Relaxed structures: Cmcm Y3Ge4(001) on Pna21 MgGeN2(010)

4 cells of Y3Ge4(001) on 3 of MgGeN2(010), with [1-10] along [100]; the film is strained by +1.9% and −3.6% in the plane and +0.8% along its normal. The learned potential PET-MAD placed the film on the substrate, for up to three pairs of terminations. DFT then relaxed up to 6 Å on each side of the interface, with the rest of the substrate held and the rest of the film rigid, and the same atoms of each slab alone.

The interface (68 Ge, 36 Mg, 72 N and 24 Y atoms), relaxed in r2SCAN+rVV10:
200
Lattice="0 5.4905 0 -15.4853 0 0 0 0 46.08" pbc="T T F"
N -12.403 2.248 6.516
N -7.241 2.248 6.516
N -2.08 2.248 6.516
Mg -10.402 2.253 6.676
Mg -5.24 2.253 6.676
Mg -0.079 2.253 6.676
N -14.778 0.36 6.792
N -9.616 0.36 6.792
N -4.454 0.36 6.792
Ge -13.025 0.684 6.953
Ge -7.863 0.684 6.953
Ge -2.702 0.684 6.953
Mg -12.915 3.246 8.245
Mg -7.753 3.246 8.245
Mg -2.591 3.246 8.245
N -12.2 5.142 8.196
N -7.038 5.142 8.196
N -1.877 5.142 8.196
Ge -10.344 5.087 8.302
Ge -5.182 5.087 8.302
Ge -0.021 5.087 8.302
N -15.01 3.3 8.41
N -9.848 3.3 8.41
N -4.686 3.3 8.41
N -14.998 0.559 9.828
N -9.836 0.559 9.828
N -4.675 0.559 9.828
Ge -10.37 2.349 9.94
Ge -5.209 2.349 9.94
Ge -0.047 2.349 9.94
Mg -12.899 0.473 9.998
Mg -7.737 0.473 9.998
Mg -2.575 0.473 9.998
N -12.226 2.425 10.059
N -7.064 2.425 10.059
N -1.902 2.425 10.059
N -14.804 3.075 11.476
N -9.642 3.075 11.476
N -4.48 3.075 11.476
Ge -12.945 3.15 11.599
Ge -7.783 3.15 11.599
Ge -2.621 3.15 11.599
Mg -10.324 5.024 11.582
Mg -5.162 5.024 11.582
Mg 0 5.024 11.582
N -12.416 4.941 11.715
N -7.254 4.941 11.715
N -2.093 4.941 11.715
N -12.416 2.195 13.121
N -7.254 2.195 13.121
N -2.093 2.195 13.121
Ge -12.945 0.405 13.236
Ge -7.783 0.405 13.236
Ge -2.621 0.405 13.236
Mg -10.324 2.278 13.254
Mg -5.162 2.278 13.254
Mg 0 2.278 13.254
N -14.804 0.33 13.359
N -9.642 0.33 13.359
N -4.48 0.33 13.359
N -12.223 5.161 14.773
N -7.061 5.161 14.773
N -1.899 5.161 14.773
Mg -12.905 3.212 14.878
Mg -7.743 3.212 14.878
Mg -2.581 3.212 14.878
Ge -10.364 5.086 14.896
Ge -5.202 5.086 14.896
Ge -0.04 5.086 14.896
N -14.997 3.295 15.011
N -9.835 3.295 15.011
N -4.673 3.295 15.011
N -14.997 0.55 16.417
N -9.835 0.55 16.417
N -4.673 0.55 16.417
Ge -10.364 2.34 16.533
Ge -5.202 2.34 16.533
Ge -0.04 2.34 16.533
Mg -12.905 0.467 16.55
Mg -7.743 0.467 16.55
Mg -2.581 0.467 16.55
N -12.223 2.415 16.655
N -7.061 2.415 16.655
N -1.899 2.415 16.655
N -14.804 3.075 18.07
N -9.642 3.075 18.07
N -4.48 3.075 18.07
Ge -12.945 3.15 18.192
Ge -7.783 3.15 18.192
Ge -2.621 3.15 18.192
Mg -10.324 5.024 18.175
Mg -5.162 5.024 18.175
Mg 0 5.024 18.175
N -12.416 4.941 18.308
N -7.254 4.941 18.308
N -2.093 4.941 18.308
N -12.416 2.195 19.714
N -7.254 2.195 19.714
N -2.093 2.195 19.714
Ge -12.945 0.405 19.829
Ge -7.783 0.405 19.829
Ge -2.621 0.405 19.829
Mg -10.324 2.278 19.847
Mg -5.162 2.278 19.847
Mg 0 2.278 19.847
N -14.797 0.339 19.926
N -4.483 0.328 19.949
N -9.64 0.327 19.978
N -1.893 5.133 21.334
N -7.07 5.145 21.375
Ge -0.04 5.09 21.441
N -12.219 5.193 21.382
Mg -12.898 3.24 21.475
Mg -7.758 3.189 21.466
Mg -2.589 3.196 21.475
Ge -10.361 5.095 21.527
Ge -5.213 5.083 21.477
N -15.001 3.311 21.567
N -9.845 3.295 21.631
N -4.677 3.301 21.625
N -14.992 0.591 22.928
N -4.644 0.571 22.961
Mg -2.566 0.424 23.101
N -9.85 0.54 23.087
Mg -12.924 0.555 23.139
Ge -5.215 2.334 23.133
Ge -0.041 2.36 23.092
Mg -7.727 0.365 23.23
N -7.075 2.336 23.204
N -1.9 2.342 23.231
Ge -10.356 2.353 23.167
N -12.205 2.489 23.296
N -14.801 3.17 24.563
Mg -0.08 5.06 24.585
N -4.512 3.02 24.721
N -9.636 3.122 24.695
Ge -13 3.346 24.745
Mg -4.876 5.113 24.726
Ge -7.744 3.003 24.794
Ge -2.609 3.049 24.791
N -2.139 4.864 24.81
Mg -10.46 5.045 24.884
N -12.593 5.152 24.949
N -7.021 4.771 25.011
Ge -7.849 0.15 26.498
Y -13.328 0.656 26.831
Y -5.703 3.239 26.837
Y -9.627 2.292 26.87
Ge -0.584 1.943 26.96
Y -1.969 4.818 26.993
Ge -12.306 3.404 27.226
Ge -4.611 0.524 27.261
Ge -7.891 3.314 28.98
Ge -0.132 0.48 29.087
Ge -11.731 1.791 29.08
Y -14.544 3.32 29.129
Ge -4.064 4.539 29.143
Y -6.762 0.631 29.214
Y -2.893 1.942 29.169
Y -10.626 4.712 29.16
Ge -0.717 1.948 31.125
Ge -12.348 3.334 31.111
Ge -8.462 4.711 31.096
Ge -4.579 0.59 31.166
Y -13.474 0.619 31.335
Y -9.6 2.003 31.328
Y -5.757 3.365 31.336
Y -1.841 4.732 31.338
Ge -6.992 1.019 32.685
Ge -3.12 2.392 32.685
Ge -14.734 3.764 32.685
Ge -10.863 5.137 32.685
Y -4.404 0.063 34.057
Y -0.532 1.436 34.057
Y -12.146 2.808 34.057
Y -8.275 4.181 34.057
Ge -13.271 0.092 34.258
Ge -9.4 1.465 34.258
Ge -5.529 2.838 34.258
Ge -1.657 4.21 34.258
Y -11.077 0.093 36.223
Y -7.205 1.466 36.223
Y -3.334 2.839 36.223
Y -14.948 4.211 36.223
Ge -2.266 0.234 36.305
Ge -13.88 1.607 36.305
Ge -10.009 2.979 36.305
Ge -6.138 4.352 36.305
Ge -13.274 0.081 38.251
Ge -9.402 1.454 38.251
Ge -5.531 2.827 38.251
Ge -1.66 4.199 38.251
Y -4.401 0.103 38.492
Y -0.529 1.475 38.492
Y -12.143 2.848 38.492
Y -8.272 4.221 38.492
Ge -11.099 0.141 39.584
Ge -7.228 1.514 39.584
Ge -3.356 2.886 39.584
Ge -14.97 4.259 39.584

The strained slab of Cmcm Y3Ge4(001) alone (32 Ge and 24 Y atoms), relaxed in r2SCAN+rVV10:
56
Lattice="0 5.4905 0 -15.4853 0 0 0 0 25.6" pbc="T T F"
Y -13.541 0.625 6.546
Y -9.67 1.998 6.546
Y -5.799 3.37 6.546
Y -1.927 4.743 6.546
Ge -4.6 0.551 6.556
Ge -0.728 1.923 6.556
Ge -12.342 3.296 6.556
Ge -8.471 4.669 6.556
Ge -0.187 0.47 8.558
Y -6.81 0.582 8.636
Ge -11.8 1.843 8.558
Y -2.938 1.955 8.636
Ge -7.929 3.216 8.558
Y -14.552 3.327 8.636
Ge -4.058 4.588 8.558
Y -10.681 4.7 8.636
Ge -4.642 0.623 10.636
Ge -0.771 1.996 10.636
Ge -12.385 3.369 10.637
Ge -8.514 4.741 10.637
Y -13.525 0.658 10.82
Y -9.654 2.031 10.82
Y -5.782 3.404 10.82
Y -1.911 4.776 10.82
Ge -7.047 1.05 12.176
Ge -3.176 2.423 12.176
Ge -14.79 3.795 12.176
Ge -10.919 5.168 12.176
Y -4.459 0.094 13.548
Y -0.588 1.467 13.548
Y -12.202 2.839 13.548
Y -8.33 4.212 13.548
Ge -13.327 0.123 13.75
Ge -9.455 1.496 13.75
Ge -5.584 2.868 13.75
Ge -1.713 4.241 13.75
Y -11.132 0.124 15.714
Y -7.261 1.497 15.714
Y -3.39 2.87 15.714
Y -15.003 4.242 15.714
Ge -2.322 0.265 15.797
Ge -13.936 1.637 15.797
Ge -10.065 3.01 15.797
Ge -6.193 4.383 15.797
Ge -13.329 0.112 17.743
Ge -9.458 1.485 17.743
Ge -5.587 2.857 17.743
Ge -1.715 4.23 17.743
Y -4.456 0.134 17.983
Y -0.585 1.506 17.983
Y -12.199 2.879 17.983
Y -8.328 4.252 17.983
Ge -11.155 0.172 19.076
Ge -7.283 1.545 19.076
Ge -3.412 2.917 19.076
Ge -15.026 4.29 19.076

The interface (68 Ge, 36 Mg, 72 N and 24 Y atoms), relaxed in r2SCAN+rVV10:
200
Lattice="0 5.4905 0 -15.4853 0 0 0 0 46.08" pbc="T T F"
N -14.822 3.072 6.505
N -9.66 3.072 6.505
N -4.499 3.072 6.505
Mg -10.384 4.936 6.655
Mg -5.223 4.936 6.655
Mg -0.061 4.936 6.655
N -12.392 4.948 6.789
N -7.23 4.948 6.789
N -2.068 4.948 6.789
Ge -13.157 3.316 6.922
Ge -7.996 3.316 6.922
Ge -2.834 3.316 6.922
N -12.4 2.194 8.159
N -7.238 2.194 8.159
N -2.076 2.194 8.159
Ge -12.953 0.418 8.274
Ge -7.791 0.418 8.274
Ge -2.629 0.418 8.274
Mg -10.339 2.266 8.254
Mg -5.177 2.266 8.254
Mg -0.015 2.266 8.254
N -14.804 0.328 8.393
N -9.643 0.328 8.393
N -4.481 0.328 8.393
N -12.224 5.176 9.813
N -7.062 5.176 9.813
N -1.9 5.176 9.813
Ge -10.366 5.089 9.939
Ge -5.204 5.089 9.939
Ge -0.042 5.089 9.939
Mg -12.904 3.223 9.954
Mg -7.742 3.223 9.954
Mg -2.58 3.223 9.954
N -15.007 3.295 10.049
N -9.845 3.295 10.049
N -4.683 3.295 10.049
N -14.997 0.55 11.458
N -9.835 0.55 11.458
N -4.673 0.55 11.458
Mg -12.905 0.467 11.591
Mg -7.743 0.467 11.591
Mg -2.581 0.467 11.591
Ge -10.364 2.34 11.574
Ge -5.202 2.34 11.574
Ge -0.04 2.34 11.574
N -12.223 2.415 11.696
N -7.061 2.415 11.696
N -1.899 2.415 11.696
N -14.804 3.075 13.11
N -9.642 3.075 13.11
N -4.48 3.075 13.11
Ge -12.945 3.15 13.233
Ge -7.783 3.15 13.233
Ge -2.621 3.15 13.233
Mg -10.324 5.024 13.216
Mg -5.162 5.024 13.216
Mg 0 5.024 13.216
N -12.416 4.941 13.349
N -7.254 4.941 13.349
N -2.093 4.941 13.349
N -12.416 2.195 14.755
N -7.254 2.195 14.755
N -2.093 2.195 14.755
Ge -12.945 0.405 14.87
Ge -7.783 0.405 14.87
Ge -2.621 0.405 14.87
Mg -10.324 2.278 14.888
Mg -5.162 2.278 14.888
Mg 0 2.278 14.888
N -14.804 0.33 14.993
N -9.642 0.33 14.993
N -4.48 0.33 14.993
N -12.223 5.161 16.407
N -7.061 5.161 16.407
N -1.899 5.161 16.407
Mg -12.905 3.212 16.512
Mg -7.743 3.212 16.512
Mg -2.581 3.212 16.512
Ge -10.364 5.086 16.53
Ge -5.202 5.086 16.53
Ge -0.04 5.086 16.53
N -14.997 3.295 16.645
N -9.835 3.295 16.645
N -4.673 3.295 16.645
N -14.997 0.55 18.051
N -9.835 0.55 18.051
N -4.673 0.55 18.051
Mg -12.905 0.467 18.184
Mg -7.743 0.467 18.184
Mg -2.581 0.467 18.184
Ge -10.364 2.34 18.167
Ge -5.202 2.34 18.167
Ge -0.04 2.34 18.167
N -12.223 2.415 18.29
N -7.061 2.415 18.29
N -1.899 2.415 18.29
N -14.804 3.075 19.704
N -9.642 3.075 19.704
N -4.48 3.075 19.704
Ge -12.945 3.15 19.826
Ge -7.783 3.15 19.826
Ge -2.621 3.15 19.826
Mg -10.324 5.024 19.809
Mg -5.162 5.024 19.809
Mg 0 5.024 19.809
N -7.252 4.934 19.936
N -2.089 4.931 19.939
N -12.426 4.956 19.936
N -7.237 2.18 21.314
N -2.065 2.169 21.334
Ge -12.962 0.445 21.433
Ge -7.788 0.41 21.439
N -12.468 2.252 21.392
Ge -2.59 0.382 21.466
Mg -5.169 2.24 21.453
Mg -15.451 2.312 21.536
Mg -10.358 2.291 21.472
N -14.811 0.331 21.621
N -4.454 0.309 21.603
N -9.64 0.369 21.557
N -7.078 5.149 22.976
N -1.839 5.059 22.97
N -12.222 5.269 22.966
Mg -2.623 3.125 23.085
Mg -7.736 3.199 23.06
N -9.816 3.324 23.142
Ge -5.229 5.019 23.091
Ge -10.365 5.097 23.07
N -4.692 3.253 23.175
Ge -15.475 5.111 23.196
Mg -12.852 3.372 23.251
N -14.969 3.326 23.402
N -4.674 0.469 24.623
Mg -12.71 0.898 24.59
Mg -2.609 0.274 24.668
N -10.012 0.523 24.652
Mg -7.885 0.485 24.688
N -14.895 0.641 24.713
Ge -5.235 2.331 24.74
N -2.059 2.214 24.818
N -7.084 2.361 24.789
Ge -0.235 2.376 24.843
Ge -10.096 2.467 24.849
N -11.97 2.877 25.105
Ge -4.612 5.2 26.525
Y -10.773 4.637 26.554
Y -3.133 2.49 26.753
Y -7.082 3.081 26.842
Y -14.654 0.488 27.01
Ge -12.135 1.886 26.982
Ge -0.186 3.326 27.224
Ge -8.108 0.301 27.316
Ge -0.955 1.746 29.027
Y -5.857 0.418 29.102
Y -9.875 1.758 29.082
Ge -12.522 0.232 29.212
Y -13.575 3.129 29.248
Ge -4.796 3.104 29.173
Ge -8.72 4.386 29.173
Y -2.088 4.639 29.152
Ge -8.097 0.425 31.139
Ge -0.382 3.171 31.111
Ge -11.943 1.761 31.184
Ge -4.222 4.579 31.165
Y -14.695 0.438 31.37
Y -3.112 1.863 31.387
Y -6.938 3.182 31.377
Y -10.832 4.548 31.404
Ge -5.693 0.853 32.734
Ge -9.564 2.225 32.734
Ge -13.436 3.598 32.734
Ge -1.822 4.971 32.734
Y -12.153 1.269 34.106
Y -0.539 2.642 34.106
Y -4.41 4.014 34.106
Y -8.281 5.387 34.106
Ge -3.285 1.298 34.307
Ge -7.156 2.671 34.307
Ge -11.027 4.044 34.307
Ge -14.899 5.416 34.307
Y -5.479 1.3 36.272
Y -9.351 2.672 36.272
Y -13.222 4.045 36.272
Y -1.608 5.417 36.272
Ge -10.419 0.067 36.354
Ge -14.29 1.44 36.354
Ge -2.676 2.813 36.354
Ge -6.547 4.185 36.354
Ge -3.282 1.288 38.3
Ge -7.154 2.66 38.3
Ge -11.025 4.033 38.3
Ge -14.896 5.405 38.3
Y -12.155 1.309 38.541
Y -0.541 2.682 38.541
Y -4.413 4.054 38.541
Y -8.284 5.427 38.541
Ge -5.457 1.347 39.633
Ge -9.328 2.72 39.633
Ge -13.2 4.093 39.633
Ge -1.586 5.465 39.633

The interface (68 Ge, 36 Mg, 72 N and 24 Y atoms), relaxed in r2SCAN+rVV10:
200
Lattice="0 5.4905 0 -15.4853 0 0 0 0 46.08" pbc="T T F"
N -14.822 3.072 6.661
N -9.66 3.072 6.661
N -4.499 3.072 6.661
Mg -10.384 4.936 6.812
Mg -5.223 4.936 6.812
Mg -0.061 4.936 6.812
N -12.392 4.948 6.946
N -7.23 4.948 6.946
N -2.068 4.948 6.946
Ge -13.157 3.316 7.079
Ge -7.996 3.316 7.079
Ge -2.834 3.316 7.079
N -12.4 2.194 8.316
N -7.238 2.194 8.316
N -2.076 2.194 8.316
Ge -12.953 0.418 8.43
Ge -7.791 0.418 8.43
Ge -2.629 0.418 8.43
Mg -10.339 2.266 8.41
Mg -5.177 2.266 8.41
Mg -0.015 2.266 8.41
N -14.804 0.328 8.55
N -9.643 0.328 8.55
N -4.481 0.328 8.55
N -12.224 5.176 9.97
N -7.062 5.176 9.97
N -1.9 5.176 9.97
Mg -12.904 3.223 10.111
Mg -7.742 3.223 10.111
Mg -2.58 3.223 10.111
Ge -10.366 5.089 10.096
Ge -5.204 5.089 10.096
Ge -0.042 5.089 10.096
N -15.007 3.295 10.206
N -9.845 3.295 10.206
N -4.683 3.295 10.206
N -14.997 0.55 11.615
N -9.835 0.55 11.615
N -4.673 0.55 11.615
Mg -12.905 0.467 11.748
Mg -7.743 0.467 11.748
Mg -2.581 0.467 11.748
Ge -10.364 2.34 11.73
Ge -5.202 2.34 11.73
Ge -0.04 2.34 11.73
N -12.223 2.415 11.853
N -7.061 2.415 11.853
N -1.899 2.415 11.853
N -14.804 3.075 13.267
N -9.642 3.075 13.267
N -4.48 3.075 13.267
Ge -12.945 3.15 13.39
Ge -7.783 3.15 13.39
Ge -2.621 3.15 13.39
Mg -10.324 5.024 13.373
Mg -5.162 5.024 13.373
Mg 0 5.024 13.373
N -12.416 4.941 13.506
N -7.254 4.941 13.506
N -2.093 4.941 13.506
N -12.416 2.195 14.912
N -7.254 2.195 14.912
N -2.093 2.195 14.912
Ge -12.945 0.405 15.027
Ge -7.783 0.405 15.027
Ge -2.621 0.405 15.027
Mg -10.324 2.278 15.045
Mg -5.162 2.278 15.045
Mg 0 2.278 15.045
N -14.804 0.33 15.15
N -9.642 0.33 15.15
N -4.48 0.33 15.15
N -12.223 5.161 16.564
N -7.061 5.161 16.564
N -1.899 5.161 16.564
Mg -12.905 3.212 16.669
Mg -7.743 3.212 16.669
Mg -2.581 3.212 16.669
Ge -10.364 5.086 16.687
Ge -5.202 5.086 16.687
Ge -0.04 5.086 16.687
N -14.997 3.295 16.802
N -9.835 3.295 16.802
N -4.673 3.295 16.802
N -14.997 0.55 18.208
N -9.835 0.55 18.208
N -4.673 0.55 18.208
Mg -12.905 0.467 18.341
Mg -7.743 0.467 18.341
Mg -2.581 0.467 18.341
Ge -10.364 2.34 18.324
Ge -5.202 2.34 18.324
Ge -0.04 2.34 18.324
N -12.223 2.415 18.446
N -7.061 2.415 18.446
N -1.899 2.415 18.446
N -14.804 3.075 19.86
N -9.642 3.075 19.86
N -4.48 3.075 19.86
Ge -12.945 3.15 19.983
Ge -7.783 3.15 19.983
Ge -2.621 3.15 19.983
Mg -10.324 5.024 19.966
Mg -5.162 5.024 19.966
Mg 0 5.024 19.966
N -12.423 4.937 20.096
N -7.252 4.938 20.094
N -2.094 4.941 20.094
N -12.425 2.185 21.497
N -7.249 2.193 21.501
N -2.092 2.205 21.516
Ge -12.941 0.397 21.617
Ge -7.784 0.406 21.607
Ge -2.622 0.412 21.598
Mg -15.465 2.312 21.644
Mg -10.337 2.264 21.625
N -9.637 0.33 21.735
N -14.807 0.362 21.742
Mg -5.166 2.274 21.656
N -4.474 0.323 21.759
N -12.206 5.122 23.133
N -7.05 5.139 23.124
N -1.912 5.169 23.135
Mg -12.826 3.162 23.314
Mg -7.766 3.204 23.277
Mg -2.578 3.224 23.288
N -9.842 3.284 23.344
Ge -10.347 5.059 23.261
Ge -5.213 5.052 23.276
Ge -0.056 5.161 23.283
N -4.658 3.276 23.447
N -14.95 3.395 23.389
N -9.7 0.541 24.723
Mg -12.999 0.41 24.848
N -4.78 0.511 24.843
Mg -2.683 0.566 24.797
N -15.07 0.65 24.789
Mg -7.627 0.504 24.891
Ge -10.31 2.384 24.938
Ge -15.465 2.481 24.898
N -12.174 2.257 25.02
Ge -5.286 2.379 24.998
N -1.856 2.405 25.104
N -7.114 2.49 25.083
Ge -2.188 3.73 26.451
Ge -9.942 0.025 26.686
Y -8.147 2.918 27.033
Y -0.387 0.587 27.093
Y -4.759 5.242 27.064
Y -12.072 2.25 27.207
Ge -15.032 3.324 27.313
Ge -13.124 4.945 27.342
Ge -4.304 2.551 27.364
Ge -7.545 0.157 27.821
Ge -2.661 0.896 29.082
Ge -10.395 3.728 29.174
Y -1.638 3.572 29.818
Y -9.36 0.94 29.989
Y -5.483 2.223 29.991
Ge -8.011 3.713 30.11
Y -13.152 4.962 30.123
Ge -0.352 0.824 30.242
Ge -12.104 2.179 30.303
Ge -4.408 4.964 30.259
Ge -11.459 0.747 32.241
Y -2.651 0.866 32.241
Ge -7.587 2.12 32.241
Y -14.265 2.238 32.241
Ge -3.716 3.492 32.241
Y -10.394 3.611 32.241
Ge -15.33 4.865 32.241
Y -6.523 4.984 32.241
Ge -0.454 0.853 34.25
Ge -12.068 2.225 34.25
Ge -8.197 3.598 34.25
Ge -4.326 4.971 34.25
Y -9.324 0.881 34.452
Y -5.452 2.254 34.452
Y -1.581 3.627 34.452
Y -13.195 4.999 34.452
Ge -2.868 1.311 35.828
Ge -14.482 2.684 35.828
Ge -10.611 4.056 35.828
Ge -6.739 5.429 35.828
Y -0.285 0.379 37.198
Y -11.899 1.752 37.198
Y -8.027 3.125 37.198
Y -4.156 4.497 37.198
Ge -9.16 0.403 37.407
Ge -5.289 1.776 37.407
Ge -1.417 3.148 37.407
Ge -13.031 4.521 37.407
Y -6.985 0.445 39.411
Y -3.113 1.817 39.411
Y -14.727 3.19 39.411
Y -10.856 4.563 39.411
Ge -13.562 0.427 39.451
Ge -9.691 1.8 39.451
Ge -5.82 3.173 39.451
Ge -1.948 4.545 39.451

The strained slab of Cmcm Y3Ge4(001) alone (32 Ge and 24 Y atoms), relaxed in r2SCAN+rVV10:
56
Lattice="0 5.4905 0 -15.4853 0 0 0 0 25.6" pbc="T T F"
Ge -9.205 0.608 6.528
Ge -5.334 1.977 6.529
Ge -1.463 3.35 6.529
Ge -13.079 4.725 6.526
Y -0.318 0.531 7.03
Y -11.932 1.904 7.031
Y -8.061 3.277 7.031
Y -4.189 4.649 7.03
Ge -6.915 0.384 7.772
Ge -3.044 1.757 7.771
Ge -14.658 3.131 7.769
Ge -10.788 4.505 7.763
Y -9.309 0.908 9.669
Y -5.436 2.281 9.67
Y -1.565 3.654 9.669
Y -13.18 5.026 9.669
Ge -0.417 0.864 9.949
Ge -12.03 2.237 9.949
Ge -8.159 3.61 9.949
Ge -4.288 4.982 9.949
Ge -11.431 0.753 11.877
Y -2.624 0.871 11.878
Ge -7.56 2.125 11.877
Y -14.238 2.244 11.878
Ge -3.688 3.498 11.877
Y -10.367 3.616 11.878
Ge -15.302 4.87 11.877
Y -6.495 4.989 11.878
Ge -0.426 0.858 13.887
Ge -12.04 2.231 13.887
Ge -8.169 3.604 13.887
Ge -4.298 4.976 13.887
Y -9.296 0.887 14.088
Y -5.424 2.26 14.088
Y -1.553 3.632 14.088
Y -13.167 5.005 14.088
Ge -2.84 1.317 15.465
Ge -14.454 2.689 15.465
Ge -10.583 4.062 15.465
Ge -6.712 5.435 15.465
Y -0.257 0.385 16.835
Y -11.871 1.758 16.835
Y -8 3.13 16.835
Y -4.128 4.503 16.835
Ge -9.132 0.409 17.044
Ge -5.261 1.781 17.044
Ge -1.39 3.154 17.044
Ge -13.003 4.526 17.044
Y -6.957 0.45 19.047
Y -3.086 1.823 19.047
Y -14.7 3.196 19.047
Y -10.828 4.568 19.047
Ge -13.535 0.433 19.087
Ge -9.663 1.806 19.087
Ge -5.792 3.178 19.087
Ge -1.921 4.551 19.087
